Relaxed surfaces of BaPd2Bi2 (P21/m)

Miller indices refer to the conventional cell with roughly a = 4.9 Å, b = 4.9 Å, c = 10.8 Å, beta = 91.4°. A slab's termination, or an adsorbate's site, needn't be the most stable one. Unless it was free, the lattice is the bulk crystal's, which may come from another functional.

A (100) slab with H added as an adsorbate (Ba8Bi16HPd16), relaxed in r2SCAN with the first 20 atoms held:
41
Lattice="9.8065 0 0 0 10.9088 0 0 0 23.5925" pbc="T T F"
Bi 3.677 9.671 6.599
Bi 8.581 9.671 6.599
Bi 1.226 5.566 6.715
Bi 6.129 5.566 6.715
Ba 3.677 2.644 6.95
Ba 8.581 2.644 6.95
Pd 3.677 6.902 7.069
Pd 8.581 6.902 7.069
Pd 1.226 10.842 7.29
Pd 6.129 10.842 7.29
Pd 3.677 0.113 8.992
Pd 8.581 0.113 8.992
Pd 1.226 4.163 9.171
Pd 6.129 4.163 9.171
Ba 1.226 8.329 9.186
Ba 6.129 8.329 9.186
Bi 3.677 5.454 9.337
Bi 8.581 5.454 9.337
Bi 1.226 1.376 9.572
Bi 6.129 1.376 9.572
Bi 3.677 9.683 11.538
Bi 8.581 9.672 11.551
Bi 1.223 5.59 11.762
Bi 6.132 5.59 11.762
Ba 3.677 2.69 11.886
Ba 8.581 2.717 11.88
Pd 3.677 6.866 11.884
Pd 8.581 6.871 11.928
Pd 1.245 0.034 12.088
Pd 6.11 0.034 12.088
Pd 8.581 0.26 13.801
Pd 1.222 4.134 14.027
Pd 6.132 4.134 14.027
Pd 3.677 10.834 14.014
Ba 1.308 8.417 14.23
Ba 6.047 8.417 14.23
Bi 3.677 5.423 14.342
Bi 8.581 5.453 14.373
Bi 1.249 1.375 14.461
Bi 6.106 1.375 14.461
H 3.677 9.533 15.111

A (100) slab with H added as an adsorbate (Ba8Bi16HPd16), relaxed in r2SCAN with the first 20 atoms held:
41
Lattice="9.8065 0 0 0 10.9088 0 0 0 23.5925" pbc="T T F"
Bi 3.677 9.671 6.599
Bi 8.581 9.671 6.599
Bi 1.226 5.566 6.715
Bi 6.129 5.566 6.715
Ba 3.677 2.644 6.95
Ba 8.581 2.644 6.95
Pd 3.677 6.902 7.069
Pd 8.581 6.902 7.069
Pd 1.226 10.842 7.29
Pd 6.129 10.842 7.29
Pd 3.677 0.113 8.992
Pd 8.581 0.113 8.992
Pd 1.226 4.163 9.171
Pd 6.129 4.163 9.171
Ba 1.226 8.329 9.186
Ba 6.129 8.329 9.186
Bi 3.677 5.454 9.337
Bi 8.581 5.454 9.337
Bi 1.226 1.376 9.572
Bi 6.129 1.376 9.572
Bi 3.683 9.669 11.522
Bi 8.584 9.673 11.522
Bi 1.229 5.563 11.761
Bi 6.13 5.56 11.763
Ba 3.68 2.711 11.865
Ba 8.581 2.695 11.899
Pd 3.681 6.861 11.911
Pd 8.582 6.878 11.905
Pd 1.226 0.024 12.105
Pd 6.14 0.025 12.111
Pd 3.678 0.122 13.84
Pd 8.582 0.196 13.929
Pd 1.217 4.121 14.031
Pd 6.125 4.113 14.032
Ba 1.223 8.365 14.129
Ba 6.129 8.369 14.13
Bi 3.672 5.451 14.38
Bi 8.576 5.466 14.355
Bi 1.274 1.368 14.49
Bi 6.078 1.359 14.498
H 8.636 0.737 15.431

A (100) slab with CO added as an adsorbate (Ba8Bi16COPd16), relaxed in r2SCAN with the first 20 atoms held:
42
Lattice="9.8065 0 0 0 10.9088 0 0 0 23.5925" pbc="T T F"
Bi 3.677 9.671 6.599
Bi 8.581 9.671 6.599
Bi 1.226 5.566 6.715
Bi 6.129 5.566 6.715
Ba 3.677 2.644 6.95
Ba 8.581 2.644 6.95
Pd 3.677 6.902 7.069
Pd 8.581 6.902 7.069
Pd 1.226 10.842 7.29
Pd 6.129 10.842 7.29
Pd 3.677 0.113 8.992
Pd 8.581 0.113 8.992
Pd 1.226 4.163 9.171
Pd 6.129 4.163 9.171
Ba 1.226 8.329 9.186
Ba 6.129 8.329 9.186
Bi 3.677 5.454 9.337
Bi 8.581 5.454 9.337
Bi 1.226 1.376 9.572
Bi 6.129 1.376 9.572
Bi 3.677 9.672 11.53
Bi 8.581 9.694 11.547
Bi 1.229 5.585 11.738
Bi 6.126 5.585 11.738
Ba 3.677 2.664 11.927
Ba 8.581 2.745 11.852
Pd 3.677 6.871 11.884
Pd 8.581 6.882 11.909
Pd 1.273 0.041 12.126
Pd 6.082 0.041 12.126
Pd 8.581 0.267 13.784
Pd 1.224 4.176 14.022
Pd 6.131 4.176 14.022
Pd 3.677 10.793 14.124
Ba 1.222 8.356 14.153
Ba 6.133 8.356 14.153
Bi 3.677 5.462 14.346
Bi 8.581 5.458 14.368
Bi 1.183 1.439 14.461
Bi 6.172 1.439 14.461
C 3.677 9.932 15.81
O 3.677 9.629 16.928
